Relaxed crystal structures

Sb5O7I (P-62c), relaxed in r2SCAN+rVV10:
{"group": "P-62c", "cell": {"a": 6.774, "c": 12.61}, "sites": [["Sb", "4f", "1/3", "2/3", 0.5488], ["Sb", "6h", 0.0373, 0.3566, 0.25], ["O", "2c", "1/3", "2/3", 0.25], ["O", "12i", 0.058, 0.5532, 0.6392], ["I", "2a", 0, 0, 0]]}

NbSbO4 (Pna21), relaxed in r2SCAN+rVV10:
{"group": "Pna2_1", "cell": {"a": 5.533, "b": 4.886, "c": 11.856}, "sites": [["Sb", "4a", 0.9548, 0.0409, 0.997], ["Nb", "4a", 0.396, 0.015, 0.2506], ["O", "4a", 0.3257, 0.1684, 0.1057], ["O", "4a", 0.1487, 0.7121, 0.2135], ["O", "4a", 0.0764, 0.1948, 0.3174], ["O", "4a", 0.3581, 0.8343, 0.4157]]}

SbAsO3 (P21/c), relaxed in r2SCAN+rVV10:
{"group": "P2_1/n", "cell": {"a": 5.382, "b": 13.001, "c": 4.553, "beta": 95.07}, "sites": [["As", "4e", 0.2558, 0.094, 0.0359], ["Sb", "4e", 0.3228, 0.3556, 0.0074], ["O", "4e", 0.4313, 0.2102, 0.0682], ["O", "4e", 0.6658, 0.4065, 0.1496], ["O", "4e", 0.9526, 0.1396, 0.1074]]}

Sb2O3 (Cmc21), relaxed in r2SCAN+rVV10:
{"group": "Cmc2_1", "cell": {"a": 4.157, "b": 14.629, "c": 5.661}, "sites": [["Sb", "4a", 0, 0.0976, 0], ["Sb", "4a", 0, 0.3415, 0.0612], ["O", "4a", 0, 0.1493, 0.675], ["O", "4a", 0, 0.2143, 0.1686], ["O", "4a", 0, 0.391, 0.3949]]}

Sb2O3 (Pnma), relaxed in r2SCAN+rVV10:
{"group": "Pnma", "cell": {"a": 14.765, "b": 4.158, "c": 5.621}, "sites": [["Sb", "4c", 0.0986, 0.25, 0.1981], ["Sb", "4c", 0.3414, 0.25, 0.2528], ["O", "4c", 0.145, 0.25, 0.8655], ["O", "4c", 0.2155, 0.25, 0.3627], ["O", "4c", 0.39, 0.25, 0.5907]]}

NbSbO4 (Cc), relaxed in r2SCAN+rVV10:
{"group": "Cc", "cell": {"a": 12.226, "b": 4.859, "c": 5.555, "beta": 100.79}, "sites": [["Sb", "4a", 0, 0.2888, 0.27], ["Nb", "4a", 0.2565, 0.267, 0.0123], ["O", "4a", 0.2227, -0.0307, 0.7486], ["O", "4a", 0.3254, 0.5495, 0.2342], ["O", "4a", 0.1123, 0.4207, 0.931], ["O", "4a", 0.4223, 0.0824, 0.0468]]}

WSb2O6 (Pc), relaxed in r2SCAN+rVV10:
{"group": "Pc", "cell": {"a": 9.24, "b": 4.9, "c": 5.563, "beta": 97.01}, "sites": [["W", "2a", 0, 0.2466, 0], ["Sb", "2a", 0.3292, 0.798, 0.0977], ["Sb", "2a", 0.6646, 0.7077, 0.8258], ["O", "2a", 0.1878, 0.1036, -0.035], ["O", "2a", 0.8148, 0.3999, 0.9386], ["O", "2a", 0.9421, -0.0396, 0.1672], ["O", "2a", 0.0614, 0.4625, 0.2538], ["O", "2a", 0.436, 1.0692, 0.3207], ["O", "2a", 0.5636, 0.4376, 0.5979]]}

Sb(TeO3)Br (P3m1), relaxed in r2SCAN+rVV10:
{"group": "P3m1", "cell": {"a": 5.642, "c": 4.197}, "sites": [["Sb", "1a", 0, 0, 0], ["Te", "1b", "1/3", "2/3", 0.0351], ["Br", "1c", "2/3", "1/3", 0.7886], ["O", "3d", 0.169, 0.831, 0.2757]]}

GaSbO3 (R3m), relaxed in r2SCAN:
{"group": "R3m", "cell": {"a": 5.567, "c": 7.066}, "sites": [["Ga", "3a", 0, 0, 0], ["Sb", "3a", 0, 0, 0.413], ["O", "9b", 0.1781, 0.8219, 0.8864]]}

TaSbO4 (Cc), relaxed in r2SCAN+rVV10:
{"group": "Cc", "cell": {"a": 12.162, "b": 4.884, "c": 5.538, "beta": 100.6}, "sites": [["Sb", "4a", 0, 0.2937, 0.27], ["Ta", "4a", 0.2541, 0.2613, 0.009], ["O", "4a", 0.2154, 0.9752, 0.7505], ["O", "4a", 0.318, 0.5381, 0.2475], ["O", "4a", 0.1064, 0.4188, 0.9452], ["O", "4a", 0.417, 0.0843, 0.0501]]}

VSbO4 (Cc), relaxed in r2SCAN+rVV10:
{"group": "Cc", "cell": {"a": 11.572, "b": 4.718, "c": 5.447, "beta": 99.76}, "sites": [["Sb", "4a", 0, 0.2901, 0.27], ["V", "4a", 0.2536, 0.2647, 0.0619], ["O", "4a", 0.2107, -0.0304, 0.7546], ["O", "4a", 0.3083, 0.5309, 0.2556], ["O", "4a", 0.1038, 0.408, 0.9623], ["O", "4a", 0.4079, 0.089, 0.0557]]}

TiWSb2O8 (P1), relaxed in r2SCAN+rVV10:
{"group": "P1", "cell": {"a": 6.463, "b": 4.771, "c": 5.463, "alpha": 89.14, "beta": 99.9, "gamma": 68.72}, "sites": [["Sb", "1a", 0, 0.2888, 0.27], ["Sb", "1a", 0.0246, 0.7162, 0.7807], ["Ti", "1a", 0.5316, 0.0273, 0.0197], ["W", "1a", 0.5224, 0.5032, 0.5138], ["O", "1a", 0.4601, 0.7651, 0.7463], ["O", "1a", 0.4616, 0.8151, 0.2552], ["O", "1a", 0.667, 0.2383, 0.2495], ["O", "1a", 0.6583, 0.1599, 0.7402], ["O", "1a", 0.2451, 0.3149, 0.9417], ["O", "1a", 0.2436, 0.481, 0.439], ["O", "1a", 0.856, 0.6752, 0.0526], ["O", "1a", 0.8579, 0.5067, 0.5547]]}
